Relaxed point defects in Hf3N2 (Immm)

Each is one defect in a periodic cell, named by the atoms that it adds and removes. Nearby atoms may have rearranged, and its site needn't be the most stable one. Unless it was free, the lattice is the bulk crystal's, which may come from another functional.

Cu in place of one Hf atom (CuHf29N20), relaxed in r2SCAN:
50
Lattice="3.2224 0 -8.859 -4.8336 -4.8824 -6.6442 -8.056 4.8824 -2.2147" pbc="T T T"
N -4.783 -1.651 -15.48
Hf -9.667 0.015 -15.47
N -7.982 1.499 -15.5
Hf -6.392 -0.06 -15.446
N -3.299 -3.393 -13.287
Hf -4.807 -1.814 -13.287
Hf -8.102 1.769 -13.332
Hf -6.442 -0.005 -11.157
Hf -3.182 -3.122 -11.121
N -8.047 -1.591 -11.083
N -4.809 -1.598 -11.105
N -1.612 -1.585 -11.067
Hf -9.673 0.004 -11.122
Hf -3.194 -0.005 -11.118
Hf -0.019 0 -11.074
N -8.067 1.604 -11.104
N -4.833 1.61 -11.088
Hf -6.462 3.135 -11.072
Hf -3.223 3.151 -11.064
N -3.232 -3.274 -8.869
Hf -8.034 -1.723 -8.852
Hf -4.821 -1.716 -8.894
Hf -8.06 1.682 -8.867
Hf -4.84 1.697 -8.877
Hf -1.611 1.708 -8.857
N -6.454 3.251 -8.857
N -3.215 3.261 -8.852
N -6.436 -3.269 -8.846
Hf -1.627 -1.737 -8.824
N -4.836 -1.631 -6.652
Hf -6.447 3.108 -6.657
Hf -3.222 3.107 -6.655
Hf -3.271 -3.164 -6.602
Hf -6.394 -3.15 -6.6
N -1.659 -1.657 -6.615
Hf -0.049 -0.068 -6.607
Hf -6.411 -0.026 -6.588
Hf -3.259 -0.03 -6.605
N -8.058 1.569 -6.637
N -4.836 1.588 -6.64
N -1.613 1.56 -6.636
Hf -1.644 -1.806 -4.428
Cu -4.801 -0.966 -4.398
Hf -1.613 1.741 -4.425
Hf -8.055 1.753 -4.425
Hf -4.832 1.773 -4.422
N -6.456 3.301 -4.437
Hf -0.006 0.006 -2.253
N -1.636 -1.588 -2.231
N -4.824 1.621 -2.217

Cu in place of one N atom (CuHf30N19), relaxed in r2SCAN:
50
Lattice="3.2224 0 -8.859 -4.8336 -4.8824 -6.6442 -8.056 4.8824 -2.2147" pbc="T T T"
Hf -3.372 -3.282 -15.523
N -4.874 -1.627 -15.517
N -8.05 1.572 -15.476
Hf -9.666 -0.008 -15.435
Hf -6.45 -0.013 -15.418
N -3.226 -3.316 -13.284
Hf -8.058 -1.738 -13.294
Hf -4.799 -1.747 -13.319
Hf -8.046 1.749 -13.254
Hf -1.605 -1.779 -13.148
N -4.831 -1.585 -11.16
Hf -3.214 -3.144 -11.07
N -8.06 -1.588 -11.095
Hf -9.654 -0.002 -11.137
Hf -6.443 0.022 -11.141
Hf -3.225 0.022 -11.114
N -8.048 1.615 -11.066
N -4.833 1.632 -11.08
Hf -6.442 3.184 -11.058
Hf -3.221 3.185 -11.073
N -1.609 -1.588 -11.003
Hf -4.836 -1.744 -9.019
N -6.456 -3.28 -8.889
N -3.213 -3.284 -8.867
Hf -8.041 -1.704 -8.867
Hf -8.044 1.698 -8.864
Hf -4.831 1.686 -8.861
Hf -1.627 1.704 -8.879
N -3.229 3.261 -8.852
Hf -1.629 -1.722 -8.829
N -6.435 3.257 -8.842
Cu -4.837 -1.602 -6.661
Hf -3.076 -3.282 -6.64
N -1.577 -1.632 -6.619
Hf 0.006 -0.022 -6.579
Hf -6.567 0.091 -6.595
Hf -3.104 0.087 -6.6
N -8.094 1.634 -6.628
N -4.836 1.602 -6.637
N -1.574 1.634 -6.649
Hf -6.449 3.145 -6.641
Hf -1.638 -1.735 -4.424
Hf -4.836 1.732 -4.424
Hf -8.067 1.779 -4.414
Hf -1.616 1.759 -4.444
N -6.439 3.296 -4.437
Hf -3.234 0.008 -2.264
Hf -0.001 0.02 -2.286
N -1.615 -1.575 -2.204
N -4.84 1.628 -2.224
